Relaxed structures: Cmcm ZrSi(010) on Fm-3m LuS(100)

1 cell of ZrSi(010) on 1 of LuS(100), with [100] along [011]; the film is strained by +0.7% and +0.3% in the plane and −0.1% along its normal. The learned potential PET-MAD placed the film on the substrate, for up to three pairs of terminations. DFT then relaxed up to 6 Å on each side of the interface, with the rest of the substrate held and the rest of the film rigid, and the same atoms of each slab alone.

The interface (5 Lu, 5 S, 6 Si and 6 Zr atoms), relaxed in r2SCAN+rVV10:
22
Lattice="3.7756 0 0 0 3.7756 0 0 0 40.32" pbc="T T F"
S 1.89 1.886 6.9
Lu 0.002 3.773 7.221
Lu 1.888 1.888 9.724
S 0 0.001 9.784
Lu 0 0 12.42
S 1.888 1.888 12.42
S 3.771 0 15.1
Lu 1.883 1.888 15.054
Lu 3.768 0 17.787
S 1.88 1.888 17.761
Si 3.765 3.774 20.439
Zr 1.877 1.886 20.585
Zr 3.764 3.772 23.028
Si 1.876 1.884 23.54
Si 1.875 3.772 25.174
Zr 3.763 1.885 25.842
Zr 1.875 3.773 27.923
Si 3.764 1.883 28.593
Si 3.763 3.771 30.154
Zr 1.876 1.882 30.746
Zr 3.761 3.766 32.937
Si 1.874 1.878 33.44

The strained slab of Cmcm ZrSi(010) alone (6 Si and 6 Zr atoms), relaxed in r2SCAN+rVV10:
12
Lattice="3.7756 0 0 0 3.7756 0 0 0 26.88" pbc="T T F"
Si 3.755 3.769 6.845
Zr 1.868 1.882 7.349
Zr 3.756 3.77 9.555
Si 1.869 1.883 10.145
Si 1.868 3.771 11.731
Zr 3.757 1.884 12.399
Zr 1.868 3.771 14.48
Si 3.757 1.882 15.15
Si 3.756 3.77 16.711
Zr 1.869 1.881 17.303
Zr 3.754 3.765 19.494
Si 1.867 1.877 19.997
